Relaxed surfaces of MnSi2 (I4/mmm)

Miller indices refer to the conventional cell with roughly a = 3.1 Å, c = 7.3 Å. A slab's termination, or an adsorbate's site, needn't be the most stable one. Unless it was free, the lattice is the bulk crystal's, which may come from another functional.

A (110) slab (10 Mn and 20 Si atoms), relaxed in r2SCAN with the first 6 atoms held:
30
Lattice="4.3723 0 0 0 7.3029 0 0 0 23.0246" pbc="T T F"
Mn 0 0 11.512
Si 2.186 1.187 11.512
Si 0 2.465 11.512
Mn 2.186 3.651 11.512
Si 0 4.838 11.512
Si 2.186 6.116 11.512
Si 2.186 1.19 7.094
Si 0 2.462 7.094
Si 0 4.841 7.094
Si 2.186 6.113 7.094
Mn 0 0 7.25
Mn 2.186 3.651 7.25
Mn 2.186 0 9.323
Si 0 1.204 9.317
Si 2.186 2.448 9.317
Mn 0 3.651 9.323
Si 2.186 4.855 9.317
Si 0 6.099 9.317
Mn 2.186 0 13.701
Si 0 1.204 13.708
Si 2.186 2.448 13.708
Mn 0 3.651 13.701
Si 2.186 4.855 13.708
Si 0 6.099 13.708
Mn 0 0 15.774
Mn 2.186 3.651 15.774
Si 2.186 1.19 15.931
Si 0 2.462 15.931
Si 0 4.841 15.931
Si 2.186 6.113 15.931

A (101) slab (8 Mn and 16 Si atoms), relaxed in r2SCAN:
24
Lattice="3.0917 0 0 0 7.9304 0 0 0 24.7429" pbc="T T F"
Si 1.546 1.464 7.271
Si 0 5.429 7.271
Mn 1.546 3.835 8.322
Mn 0 7.8 8.322
Si 0 2.169 9.081
Si 1.546 6.134 9.081
Si 1.546 0.413 10.027
Si 0 4.379 10.027
Mn 1.546 2.706 11.03
Mn 0 6.671 11.03
Si 0 1.053 11.915
Si 1.546 5.018 11.915
Si 0 3.262 12.828
Si 1.546 7.227 12.828
Mn 1.546 1.609 13.713
Mn 0 5.574 13.713
Si 1.546 3.901 14.715
Si 0 7.866 14.715
Si 0 2.146 15.662
Si 1.546 6.111 15.662
Mn 1.546 0.48 16.42
Mn 0 4.445 16.42
Si 1.546 2.851 17.472
Si 0 6.816 17.472

A (211) slab (16 Mn and 32 Si atoms), relaxed in r2SCAN:
48
Lattice="6.9133 0 0 -2.7653 7.4327 0 0 0 24.7066" pbc="T T F"
Si 0.284 2.477 7.199
Si 2.358 6.194 7.199
Mn 0.137 0.086 7.767
Mn 2.211 3.802 7.767
Si 2.23 1.325 8.102
Si 4.304 5.041 8.102
Si 4.232 2.71 8.527
Si -0.607 6.426 8.527
Mn 4.212 0.272 9.083
Mn -0.627 3.988 9.083
Si 6.254 1.608 9.369
Si 1.414 5.324 9.369
Si 1.426 2.945 9.882
Si 3.5 6.661 9.882
Mn 1.423 0.519 10.378
Mn 3.497 4.235 10.378
Si 3.496 1.829 10.799
Si -1.343 5.545 10.799
Si 5.565 3.198 11.222
Si 0.726 6.914 11.222
Mn 5.55 0.776 11.675
Mn 0.71 4.493 11.675
Si 0.696 2.068 12.133
Si 2.77 5.784 12.133
Si 2.76 3.449 12.574
Si -2.079 7.165 12.574
Mn 2.746 1.024 13.032
Mn 4.82 4.741 13.032
Si 4.805 2.319 13.484
Si -0.034 6.035 13.484
Si -0.04 3.688 13.907
Si 2.034 7.405 13.907
Mn -0.04 1.282 14.329
Mn 2.034 4.998 14.329
Si 2.031 2.572 14.825
Si 4.104 6.288 14.825
Si 2.042 0.193 15.338
Si 4.116 3.909 15.338
Mn 4.083 1.529 15.624
Mn -0.756 5.245 15.624
Si -0.776 2.807 16.18
Si 1.298 6.523 16.18
Si 6.066 0.476 16.604
Si 1.227 4.192 16.604
Mn 1.246 1.715 16.94
Mn 3.319 5.431 16.94
Si 3.172 3.039 17.507
Si -1.667 6.756 17.507

A (102) slab (10 Mn and 20 Si atoms), relaxed in r2SCAN:
30
Lattice="3.0917 0 0 0 9.5691 0 0 0 25.7235" pbc="T T F"
Si 1.546 9.228 7.238
Mn 0 7.41 7.765
Si 1.546 5.475 7.897
Si 0 3.458 8.267
Mn 1.546 1.576 8.9
Si 0 9.324 9.157
Si 1.546 7.34 9.53
Mn 0 5.437 9.992
Si 1.546 3.57 10.272
Si 0 1.612 10.701
Mn 1.546 9.271 11.175
Si 0 7.396 11.522
Si 1.546 5.424 11.856
Mn 0 3.555 12.28
Si 1.546 1.664 12.684
Si 0 9.272 13.041
Mn 1.546 7.381 13.444
Si 0 5.512 13.868
Si 1.546 3.54 14.203
Mn 0 1.665 14.549
Si 1.546 9.324 15.023
Si 0 7.366 15.453
Mn 1.546 5.499 15.732
Si 0 3.596 16.194
Si 1.546 1.612 16.567
Mn 0 9.36 16.825
Si 1.546 7.478 17.457
Si 0 5.461 17.827
Mn 1.546 3.526 17.959
Si 0 1.708 18.486
